Relaxed structures: R-3m RbSmS2(10-14) on I-42d SiO2(100)

3 cells of RbSmS2(10-14) on 3 of SiO2(100), with [20-2-1] along [011]; the film is strained by +0.4% and −4.7% in the plane and +1.1% along its normal. The learned potential PET-MAD placed the film on the substrate, for up to three pairs of terminations. DFT then relaxed up to 6 Å on each side of the interface, with the rest of the substrate held and the rest of the film rigid, and the same atoms of each slab alone.

The interface (96 O, 18 Rb, 36 S, 48 Si and 18 Sm atoms), relaxed in r2SCAN+rVV10:
216
Lattice="4.8856 7.2981 0 -9.7713 7.2981 0 0 0 50.4" pbc="T T F"
O -0.798 0.757 6.891
O -5.683 8.055 6.891
O -0.798 8.055 6.891
O 1.068 2.741 7.566
O -3.818 10.039 7.566
O 1.068 10.039 7.566
Si -0.168 1.635 7.95
Si -5.054 8.933 7.95
Si -0.168 8.933 7.95
Si -2.716 3.279 8.529
Si 2.17 3.279 8.529
Si -2.716 10.577 8.529
O -1.26 2.753 8.679
O -6.145 10.051 8.679
O -1.26 10.051 8.679
O 0.542 1.015 9.327
O -3.023 4.591 9.349
O 1.863 4.591 9.349
O -4.343 8.313 9.327
O 0.542 8.313 9.327
O -3.023 11.889 9.349
O -6.028 6.358 10.006
O -1.142 6.358 10.006
O 3.744 6.358 10.006
Si -9.73 7.345 10.513
Si -4.845 7.345 10.513
Si 0.041 7.345 10.513
Si -7.282 5.525 10.558
Si -2.396 5.525 10.558
Si 2.49 5.525 10.558
O -8.48 6.47 11.049
O -3.594 6.47 11.049
O 1.292 6.47 11.049
O -1.917 4.554 11.747
O 2.968 4.554 11.747
O -1.917 11.852 11.747
O -0.528 0.913 11.754
O -5.414 8.211 11.754
O -0.528 8.211 11.754
O -3.664 2.737 12.453
O 1.221 2.737 12.453
O -3.664 10.035 12.453
Si 0 1.825 12.98
Si -2.443 3.649 12.98
Si 2.443 3.649 12.98
Si -4.886 9.123 12.98
Si 0 9.123 12.98
Si -2.443 10.947 12.98
O -1.221 2.737 13.507
O -6.107 10.035 13.507
O -1.221 10.035 13.507
O 0.527 0.912 14.201
O -2.97 4.561 14.201
O 1.916 4.561 14.201
O -4.358 8.21 14.201
O 0.527 8.21 14.201
O -2.97 11.859 14.201
O -6.107 6.386 14.895
O -1.221 6.386 14.895
O 3.664 6.386 14.895
Si 0 0 15.423
Si -7.328 5.474 15.423
Si -2.443 5.474 15.423
Si 2.443 5.474 15.423
Si -4.886 7.298 15.423
Si 0 7.298 15.423
O -8.55 6.386 15.95
O -3.664 6.386 15.95
O 1.221 6.386 15.95
O -0.527 0.912 16.644
O -1.916 4.561 16.644
O 2.97 4.561 16.644
O -5.413 8.21 16.644
O -0.527 8.21 16.644
O -1.916 11.859 16.644
O -3.664 2.737 17.338
O 1.221 2.737 17.338
O -3.664 10.035 17.338
Si 0 1.825 17.866
Si -2.443 3.649 17.866
Si 2.443 3.649 17.866
Si -4.886 9.123 17.866
Si 0 9.123 17.866
Si -2.443 10.947 17.866
O -1.221 2.737 18.393
O -6.107 10.035 18.393
O -1.221 10.035 18.393
O 0.527 0.912 19.087
O -2.97 4.561 19.087
O 1.916 4.561 19.087
O -4.358 8.21 19.087
O 0.527 8.21 19.087
O -2.97 11.859 19.087
O -6.107 6.386 19.781
O -1.221 6.386 19.781
O 3.664 6.386 19.781
Si 0 0 20.308
Si -7.328 5.474 20.308
Si -2.443 5.474 20.308
Si 2.443 5.474 20.308
Si -4.886 7.298 20.308
Si 0 7.298 20.308
O -3.664 6.38 20.845
O 1.233 6.404 20.822
O -3.666 13.676 20.846
O -1.826 11.83 21.44
O -0.527 0.898 21.541
O -1.912 4.519 21.49
O -5.379 8.265 21.486
O 2.853 4.518 21.573
O -0.515 8.138 21.609
O 1.235 9.928 22.204
O -3.641 10.149 22.262
O 1.297 2.561 22.402
Si -2.458 3.596 22.679
Si -4.787 9.116 22.716
Si -2.397 11.063 22.729
Si -0.026 1.757 22.812
Si -0.047 9.134 22.793
Si -7.275 10.87 22.86
O -1.227 2.744 23.264
O -6.019 9.941 23.318
O -1.219 10.114 23.257
O -4.135 8.044 23.76
O -2.744 12.175 23.823
O -3.013 4.505 23.901
O 0.166 0.821 24.112
O 2.005 4.313 24.197
O 0.369 8.46 24.22
O -5.649 12.85 24.164
O -1.155 6.388 24.285
Si -2.185 5.351 25.001
O -5.864 6.489 24.986
Si -4.895 14.06 24.969
Si 0.031 7.134 25.1
Si 2.759 5.442 25.201
O 1.457 6.45 25.196
Si -4.533 7.35 25.155
Si -7.125 5.462 25.26
O -3.361 6.295 25.716
O -8.333 6.53 25.651
O -1.36 4.433 25.999
Rb -2.385 1.852 26.098
O 3.733 6.727 26.13
O -2.091 11.683 26.367
S -4.46 8.911 26.592
S 2.556 4.292 27.119
S -0.529 7.357 27.192
Sm -0.184 4.401 27.856
Sm -6.929 8.962 27.97
Rb -4.196 12.623 27.983
Sm -3.414 6.768 28.137
Rb -0.949 10.434 28.182
S 0.197 1.69 28.404
S -2.894 4.186 28.569
S -6.066 6.451 28.56
Rb 3.019 5.925 30.362
S -6.47 9.604 30.585
S 0.084 4.776 30.743
S -3.168 7.266 30.838
Rb -0.131 8.096 31.053
Sm 0.556 2.013 31.175
Sm -2.634 4.424 31.247
Sm -5.95 6.825 31.232
Rb -3.541 10.566 31.331
S -2.122 1.719 31.506
S -5.399 4.096 31.496
S -8.68 6.543 31.461
S 0.613 2.088 34.041
S -2.644 4.521 34.041
S -5.901 6.954 34.041
Sm -2.063 1.733 34.27
Sm -5.32 4.166 34.27
Rb 0.379 5.385 34.271
Sm -8.577 6.599 34.27
Rb -2.878 7.817 34.271
Rb -6.135 10.25 34.271
S 3.402 6.247 34.499
S 0.145 8.679 34.499
S -3.112 11.112 34.499
S -2.047 1.763 37.111
S -5.304 4.196 37.111
S -8.562 6.629 37.111
Rb 0.976 2.627 37.341
Rb -2.281 5.059 37.341
Sm 3.42 6.274 37.341
Rb -5.538 7.492 37.341
Sm 0.162 8.707 37.341
Sm -3.095 11.139 37.341
S 0.742 5.921 37.57
S -2.515 8.354 37.57
S -5.772 10.787 37.57
S 3.466 6.3 40.109
S 0.209 8.732 40.109
S -3.048 11.165 40.109
Sm 0.787 6.034 40.342
Sm -2.47 8.467 40.342
Sm -5.727 10.899 40.342
Rb -1.686 2.324 40.367
Rb -4.944 4.757 40.367
Rb -8.201 7.19 40.367
S 1.323 3.284 40.477
S -1.934 5.717 40.477
S -5.191 8.149 40.477
Sm 1.292 3.218 43.113
Sm -1.965 5.651 43.113
S 0.758 5.982 43.102
Sm -5.222 8.083 43.113
S -2.499 8.414 43.102
S -5.756 10.847 43.102
S -1.331 3.054 43.568
S -4.588 5.487 43.568
Rb 3.772 6.916 43.63
S -7.845 7.92 43.568
Rb 0.515 9.349 43.63
Rb -2.742 11.781 43.63

The strained slab of R-3m RbSmS2(10-14) alone (18 Rb, 36 S and 18 Sm atoms), relaxed in r2SCAN+rVV10:
72
Lattice="4.8856 7.2981 0 -9.7713 7.2981 0 0 0 28.8" pbc="T T F"
S 2.704 4.994 6.539
S -0.553 7.427 6.539
Rb 2.452 8.384 6.471
S -3.81 9.86 6.539
Rb -0.805 10.816 6.472
Rb -4.062 13.249 6.47
S 0.55 1.988 6.986
S -2.707 4.421 6.986
Sm 0.043 4.787 6.974
S -5.964 6.854 6.986
Sm -3.214 7.219 6.974
Sm -6.471 9.652 6.974
S 0.016 4.722 9.662
S -3.241 7.154 9.662
S -6.498 9.587 9.662
Sm 0.524 1.927 9.796
Sm -2.733 4.36 9.796
Rb 3 5.643 9.8
Sm -5.99 6.792 9.796
Rb -0.256 8.075 9.8
Rb -3.514 10.508 9.8
S -2.181 1.632 10.026
S -5.438 4.065 10.026
S -8.696 6.498 10.026
S 0.563 2.026 12.636
S -2.695 4.459 12.636
S -5.952 6.891 12.636
Sm -2.113 1.671 12.866
Sm -5.37 4.104 12.866
Rb 0.329 5.322 12.866
Sm -8.627 6.537 12.866
Rb -2.929 7.755 12.866
Rb -6.186 10.188 12.866
S 3.352 6.184 13.095
S 0.095 8.617 13.095
S -3.162 11.05 13.095
S -2.098 1.701 15.707
S -5.355 4.134 15.707
S -8.612 6.566 15.707
Rb 0.925 2.565 15.937
Rb -2.332 4.997 15.937
Sm 3.369 6.212 15.936
Rb -5.589 7.43 15.937
Sm 0.112 8.644 15.936
Sm -3.145 11.077 15.936
S 0.692 5.859 16.165
S -2.566 8.292 16.165
S -5.823 10.725 16.165
S 3.416 6.238 18.705
S 0.159 8.67 18.705
S -3.098 11.103 18.705
Sm 0.737 5.972 18.937
Sm -2.521 8.405 18.937
Sm -5.778 10.837 18.937
Rb -1.737 2.262 18.962
Rb -4.994 4.695 18.962
Rb -8.251 7.127 18.962
S 1.273 3.222 19.073
S -1.984 5.655 19.073
S -5.241 8.087 19.073
Sm 1.242 3.156 21.708
Sm -2.015 5.588 21.708
S 0.708 5.919 21.698
Sm -5.272 8.021 21.708
S -2.549 8.352 21.698
S -5.806 10.785 21.698
S -1.382 2.992 22.164
S -4.639 5.425 22.164
Rb 3.722 6.854 22.225
S -7.896 7.858 22.164
Rb 0.465 9.286 22.225
Rb -2.792 11.719 22.225
